Relaxed structures from a DFT study of CH2CHCCH adsorbed on Mo/Si-terminated tetragonal MoSi2(110)

They can include metastable forms and reference structures, such as a clean host or a free molecule. Learned potentials proposed many of the starting structures, and made any amorphous part.

A slab (C4H4Mo28Si56), relaxed in rev-vdW-DF2 with the first 42 atoms held:
92
Lattice="12.0174 0 0 -6.0044 10.4182 0 0 0 22.5" pbc="T T F"
Si 10.746 0.245 6
Mo 8.155 0.744 6
Si 5.564 1.243 6
Si 3.021 1.733 6
Mo 0.43 2.232 6
Si 9.857 2.732 6
Si 7.314 3.222 6
Mo 4.723 3.721 6
Si 2.132 4.22 6
Si -0.411 4.71 6
Mo -3.002 5.209 6
Si 6.424 5.708 6
Si 3.881 6.198 6
Mo 1.29 6.697 6
Si -1.301 7.197 6
Si -3.844 7.686 6
Mo 5.583 8.186 6
Si 2.992 8.685 6
Si 0.449 9.175 6
Mo -2.142 9.674 6
Si -4.733 10.173 6
Mo 0 0 8.274
Si 9.426 0.499 8.274
Si 6.884 0.989 8.274
Mo 4.293 1.488 8.274
Si 1.702 1.988 8.274
Si -0.841 2.477 8.274
Mo 8.585 2.977 8.274
Si 5.994 3.476 8.274
Si 3.451 3.966 8.274
Mo 0.86 4.465 8.274
Si -1.731 4.964 8.274
Si 7.744 5.454 8.274
Mo 5.153 5.953 8.274
Si 2.562 6.452 8.274
Si 0.019 6.942 8.274
Mo -2.572 7.441 8.274
Si 6.854 7.941 8.274
Si 4.312 8.431 8.274
Mo 1.721 8.93 8.274
Si -0.871 9.429 8.274
Si -3.413 9.919 8.274
Mo 8.155 0.747 10.524
Mo 0.424 2.23 10.505
Si 7.333 3.226 10.535
Mo -2.996 5.215 10.499
Mo 1.295 6.696 10.519
Mo 5.586 8.195 10.496
Mo -2.136 9.681 10.514
Si 10.741 0.241 10.564
Si 5.564 1.227 10.589
Si 3.025 1.729 10.585
Si 9.87 2.731 10.56
Mo 4.72 3.711 10.626
Si 2.119 4.221 10.558
Si -0.422 4.716 10.555
Si 6.427 5.723 10.575
Si 3.89 6.205 10.6
Si -1.29 7.2 10.559
Si -3.846 7.692 10.556
Si 2.993 8.684 10.561
Si 0.45 9.175 10.576
Si -4.729 10.172 10.552
Mo 8.604 2.993 12.695
Mo 0.819 4.455 12.704
Mo -2.556 7.466 12.694
Mo 1.733 8.927 12.721
Mo 6.012 10.395 12.701
Si 9.398 0.506 12.833
Si 1.61 1.977 12.78
Si -0.831 2.465 12.831
Si 6.147 3.46 12.797
Si -1.753 4.984 12.828
Si 7.837 5.488 12.802
Mo 5.172 5.966 12.787
Si 2.532 6.451 12.843
Si 0.05 6.933 12.836
Si 6.834 7.941 12.797
Si 4.335 8.409 12.791
Si -0.893 9.406 12.829
Si -3.398 9.883 12.79
Si 6.924 0.974 12.857
Mo 4.272 1.444 12.863
Si 3.262 3.978 12.935
C 5.373 4.356 14.301
C 4.325 3.323 14.365
C 3.46 1.081 15.072
H 2.397 1.338 15.117
C 4.431 2.114 15.096
H 6.015 4.502 15.185
H 3.706 0.152 15.591
H 5.382 1.944 15.621

A slab (C4H4Mo28Si56), relaxed in rev-vdW-DF2 with the first 42 atoms held:
92
Lattice="12.0174 0 0 -6.0044 10.4182 0 0 0 22.5" pbc="T T F"
Si 10.746 0.245 6
Mo 8.155 0.744 6
Si 5.564 1.243 6
Si 3.021 1.733 6
Mo 0.43 2.232 6
Si 9.857 2.732 6
Si 7.314 3.222 6
Mo 4.723 3.721 6
Si 2.132 4.22 6
Si -0.411 4.71 6
Mo -3.002 5.209 6
Si 6.424 5.708 6
Si 3.881 6.198 6
Mo 1.29 6.697 6
Si -1.301 7.197 6
Si -3.844 7.686 6
Mo 5.583 8.186 6
Si 2.992 8.685 6
Si 0.449 9.175 6
Mo -2.142 9.674 6
Si -4.733 10.173 6
Mo 0 0 8.274
Si 9.426 0.499 8.274
Si 6.884 0.989 8.274
Mo 4.293 1.488 8.274
Si 1.702 1.988 8.274
Si -0.841 2.477 8.274
Mo 8.585 2.977 8.274
Si 5.994 3.476 8.274
Si 3.451 3.966 8.274
Mo 0.86 4.465 8.274
Si -1.731 4.964 8.274
Si 7.744 5.454 8.274
Mo 5.153 5.953 8.274
Si 2.562 6.452 8.274
Si 0.019 6.942 8.274
Mo -2.572 7.441 8.274
Si 6.854 7.941 8.274
Si 4.312 8.431 8.274
Mo 1.721 8.93 8.274
Si -0.871 9.429 8.274
Si -3.413 9.919 8.274
Mo 8.161 0.737 10.498
Mo 0.428 2.23 10.51
Si -0.425 4.712 10.549
Mo 9.012 5.205 10.511
Mo 1.291 6.695 10.506
Mo 5.587 8.199 10.5
Mo -2.139 9.683 10.537
Si 10.745 0.244 10.555
Si 5.551 1.247 10.605
Si 3.026 1.742 10.604
Si 9.859 2.728 10.556
Si 7.307 3.213 10.574
Mo 4.716 3.705 10.611
Si 2.126 4.21 10.559
Si 6.431 5.712 10.569
Si 3.882 6.217 10.563
Si -1.302 7.189 10.557
Si -3.846 7.687 10.559
Si 2.999 8.683 10.553
Si 0.45 9.172 10.552
Si -4.723 10.178 10.571
Mo -0.004 0.011 12.702
Mo 8.586 2.944 12.698
Mo 0.825 4.459 12.683
Mo 5.179 6.041 12.692
Mo -2.571 7.436 12.706
Mo 1.722 8.921 12.701
Si 9.419 0.489 12.81
Si 6.946 0.961 12.756
Si 1.639 1.994 12.833
Si -0.841 2.472 12.813
Si -1.765 4.95 12.815
Si 7.778 5.475 12.838
Si 2.527 6.515 12.832
Si 0.029 6.922 12.8
Si 6.843 7.988 12.805
Si 4.343 8.459 12.802
Si -0.86 9.345 12.792
Mo 4.319 1.373 12.942
Si 3.35 4.214 12.875
Si -3.405 9.874 12.854
Si 6.135 3.6 13.032
C 3.751 3.15 14.329
C 5.132 2.811 14.446
C 5.387 1.509 14.99
H 6.419 1.154 15.119
H 3.031 2.943 15.13
C 4.301 0.635 15.244
H 3.346 1.009 15.616
H -1.472 10.03 15.55

A slab (C4H4Mo28Si56), relaxed in rev-vdW-DF2 with the first 42 atoms held:
92
Lattice="12.0174 0 0 -6.0044 10.4182 0 0 0 22.5" pbc="T T F"
Si 10.746 0.245 6
Mo 8.155 0.744 6
Si 5.564 1.243 6
Si 3.021 1.733 6
Mo 0.43 2.232 6
Si 9.857 2.732 6
Si 7.314 3.222 6
Mo 4.723 3.721 6
Si 2.132 4.22 6
Si -0.411 4.71 6
Mo -3.002 5.209 6
Si 6.424 5.708 6
Si 3.881 6.198 6
Mo 1.29 6.697 6
Si -1.301 7.197 6
Si -3.844 7.686 6
Mo 5.583 8.186 6
Si 2.992 8.685 6
Si 0.449 9.175 6
Mo -2.142 9.674 6
Si -4.733 10.173 6
Mo 0 0 8.274
Si 9.426 0.499 8.274
Si 6.884 0.989 8.274
Mo 4.293 1.488 8.274
Si 1.702 1.988 8.274
Si -0.841 2.477 8.274
Mo 8.585 2.977 8.274
Si 5.994 3.476 8.274
Si 3.451 3.966 8.274
Mo 0.86 4.465 8.274
Si -1.731 4.964 8.274
Si 7.744 5.454 8.274
Mo 5.153 5.953 8.274
Si 2.562 6.452 8.274
Si 0.019 6.942 8.274
Mo -2.572 7.441 8.274
Si 6.854 7.941 8.274
Si 4.312 8.431 8.274
Mo 1.721 8.93 8.274
Si -0.871 9.429 8.274
Si -3.413 9.919 8.274
Mo 8.158 0.756 10.53
Mo 4.731 3.725 10.506
Mo 9.001 5.213 10.502
Si 6.417 5.711 10.536
Mo 1.284 6.699 10.533
Si -3.851 7.692 10.544
Mo 5.572 8.177 10.491
Mo -2.143 9.676 10.508
Si 10.742 0.233 10.564
Si 5.575 1.241 10.556
Si 3.032 1.744 10.565
Mo 0.447 2.244 10.596
Si 9.856 2.753 10.561
Si 7.306 3.23 10.573
Si 2.136 4.224 10.595
Si -0.412 4.708 10.592
Si 3.868 6.2 10.558
Si -1.302 7.194 10.569
Si 2.989 8.684 10.566
Si 0.449 9.181 10.569
Si -4.728 10.162 10.566
Mo 4.326 1.496 12.696
Mo 8.632 3.019 12.736
Si 7.688 5.501 12.745
Mo 5.145 5.949 12.689
Mo -2.59 7.451 12.696
Mo 1.717 8.937 12.72
Mo 6.005 10.318 12.696
Si 9.391 0.457 12.839
Si 6.925 1.024 12.838
Si -0.94 2.305 12.813
Si 5.99 3.49 12.849
Si 3.514 3.96 12.816
Mo 0.847 4.516 12.811
Si 2.539 6.453 12.841
Si 6.826 7.912 12.786
Si 4.322 8.386 12.801
Si -0.889 9.436 12.807
Si -3.384 9.887 12.835
Si 1.82 1.816 12.933
Si -1.794 5.05 12.877
Si 0.022 6.944 12.852
C -0.144 3.106 14.332
C 1.267 2.892 14.353
C -2.31 4.226 14.739
H 9.099 3.259 14.79
C -0.896 4.066 15.035
H 1.907 3.167 15.2
H -2.838 4.989 15.318
H -0.436 4.703 15.799

A slab (C4H4Mo28Si56), relaxed in rev-vdW-DF2 with the first 42 atoms held:
92
Lattice="12.0174 0 0 -6.0044 10.4182 0 0 0 22.5" pbc="T T F"
Si 10.746 0.245 6
Mo 8.155 0.744 6
Si 5.564 1.243 6
Si 3.021 1.733 6
Mo 0.43 2.232 6
Si 9.857 2.732 6
Si 7.314 3.222 6
Mo 4.723 3.721 6
Si 2.132 4.22 6
Si -0.411 4.71 6
Mo -3.002 5.209 6
Si 6.424 5.708 6
Si 3.881 6.198 6
Mo 1.29 6.697 6
Si -1.301 7.197 6
Si -3.844 7.686 6
Mo 5.583 8.186 6
Si 2.992 8.685 6
Si 0.449 9.175 6
Mo -2.142 9.674 6
Si -4.733 10.173 6
Mo 0 0 8.274
Si 9.426 0.499 8.274
Si 6.884 0.989 8.274
Mo 4.293 1.488 8.274
Si 1.702 1.988 8.274
Si -0.841 2.477 8.274
Mo 8.585 2.977 8.274
Si 5.994 3.476 8.274
Si 3.451 3.966 8.274
Mo 0.86 4.465 8.274
Si -1.731 4.964 8.274
Si 7.744 5.454 8.274
Mo 5.153 5.953 8.274
Si 2.562 6.452 8.274
Si 0.019 6.942 8.274
Mo -2.572 7.441 8.274
Si 6.854 7.941 8.274
Si 4.312 8.431 8.274
Mo 1.721 8.93 8.274
Si -0.871 9.429 8.274
Si -3.413 9.919 8.274
Mo 8.159 0.757 10.533
Mo 4.727 3.723 10.507
Mo 9.002 5.212 10.498
Mo 1.29 6.701 10.522
Mo 5.581 8.174 10.495
Mo -2.139 9.676 10.512
Si 10.746 0.231 10.566
Si 5.573 1.242 10.563
Si 3.027 1.744 10.572
Mo 0.441 2.248 10.61
Si 9.851 2.75 10.562
Si 7.299 3.229 10.567
Si 2.135 4.227 10.598
Si -0.406 4.718 10.567
Si 6.426 5.707 10.555
Si 3.877 6.197 10.56
Si -1.299 7.202 10.562
Si -3.847 7.691 10.552
Si 2.995 8.682 10.562
Si 0.453 9.182 10.569
Si -4.726 10.165 10.57
Mo 4.313 1.492 12.704
Mo 8.612 3.024 12.742
Si -1.76 5.009 12.744
Mo 5.154 5.942 12.699
Mo -2.578 7.44 12.704
Mo 1.725 8.929 12.719
Mo 6.006 10.317 12.702
Si 9.398 0.443 12.825
Si 6.919 1.002 12.842
Si -0.954 2.333 12.818
Si 5.981 3.482 12.833
Si 3.507 3.957 12.82
Mo 0.846 4.525 12.803
Si 7.753 5.48 12.805
Si 2.55 6.446 12.822
Si 0.024 6.953 12.826
Si 6.828 7.894 12.796
Si 4.335 8.388 12.798
Si -0.888 9.438 12.815
Si -3.386 9.892 12.825
Si 1.802 1.861 12.977
C 1.196 2.936 14.401
C -0.216 3.107 14.369
H 9.075 2.655 14.801
C 9.527 3.611 15.187
H 1.827 3.183 15.265
C -1.12 3.728 15.298
H 8.865 4.183 15.836
H -0.71 4.391 16.072

A slab (C4H4Mo28Si56), relaxed in rev-vdW-DF2 with the first 42 atoms held:
92
Lattice="12.0174 0 0 -6.0044 10.4182 0 0 0 22.5" pbc="T T F"
Si 10.746 0.245 6
Mo 8.155 0.744 6
Si 5.564 1.243 6
Si 3.021 1.733 6
Mo 0.43 2.232 6
Si 9.857 2.732 6
Si 7.314 3.222 6
Mo 4.723 3.721 6
Si 2.132 4.22 6
Si -0.411 4.71 6
Mo -3.002 5.209 6
Si 6.424 5.708 6
Si 3.881 6.198 6
Mo 1.29 6.697 6
Si -1.301 7.197 6
Si -3.844 7.686 6
Mo 5.583 8.186 6
Si 2.992 8.685 6
Si 0.449 9.175 6
Mo -2.142 9.674 6
Si -4.733 10.173 6
Mo 0 0 8.274
Si 9.426 0.499 8.274
Si 6.884 0.989 8.274
Mo 4.293 1.488 8.274
Si 1.702 1.988 8.274
Si -0.841 2.477 8.274
Mo 8.585 2.977 8.274
Si 5.994 3.476 8.274
Si 3.451 3.966 8.274
Mo 0.86 4.465 8.274
Si -1.731 4.964 8.274
Si 7.744 5.454 8.274
Mo 5.153 5.953 8.274
Si 2.562 6.452 8.274
Si 0.019 6.942 8.274
Mo -2.572 7.441 8.274
Si 6.854 7.941 8.274
Si 4.312 8.431 8.274
Mo 1.721 8.93 8.274
Si -0.871 9.429 8.274
Si -3.413 9.919 8.274
Mo 8.161 0.746 10.518
Mo 0.428 2.236 10.506
Mo 4.72 3.713 10.494
Mo 9.014 5.208 10.517
Mo 1.292 6.686 10.504
Si -3.81 7.705 10.541
Si 2.975 8.682 10.543
Mo -2.111 9.674 10.478
Si 10.747 0.258 10.581
Si 5.567 1.246 10.563
Si 3.02 1.711 10.57
Si 9.857 2.732 10.57
Si 7.31 3.222 10.566
Si 2.14 4.209 10.556
Si -0.42 4.706 10.563
Si 6.418 5.702 10.597
Si 3.877 6.185 10.581
Si -1.281 7.196 10.552
Mo 5.578 8.181 10.608
Si 0.437 9.178 10.554
Si -4.712 10.178 10.639
Mo 4.301 1.526 12.713
Mo 8.578 2.983 12.725
Mo 0.854 4.44 12.697
Mo -2.522 7.451 12.695
Mo 1.683 8.926 12.704
Mo -0.012 0.034 12.795
Si 9.402 0.51 12.844
Si 6.904 0.984 12.806
Si 1.688 1.953 12.782
Si -0.816 2.473 12.806
Si 5.966 3.516 12.786
Si 3.46 3.976 12.785
Si -1.75 4.983 12.825
Si 7.774 5.462 12.836
Mo 5.13 5.96 12.793
Si 2.487 6.44 12.81
Si 0.046 6.921 12.814
Si 7.064 7.959 12.785
Si 4.164 8.473 12.819
Si -0.938 9.469 12.819
Si -3.293 9.941 13.365
C 5.003 7.668 14.322
C 6.161 8.554 14.333
C -5.463 9.643 15.108
H 4.409 7.531 15.241
C -3.994 10.006 15.179
H 2.156 0.61 15.566
H -3.444 9.313 15.845
H 5.899 9.977 15.927
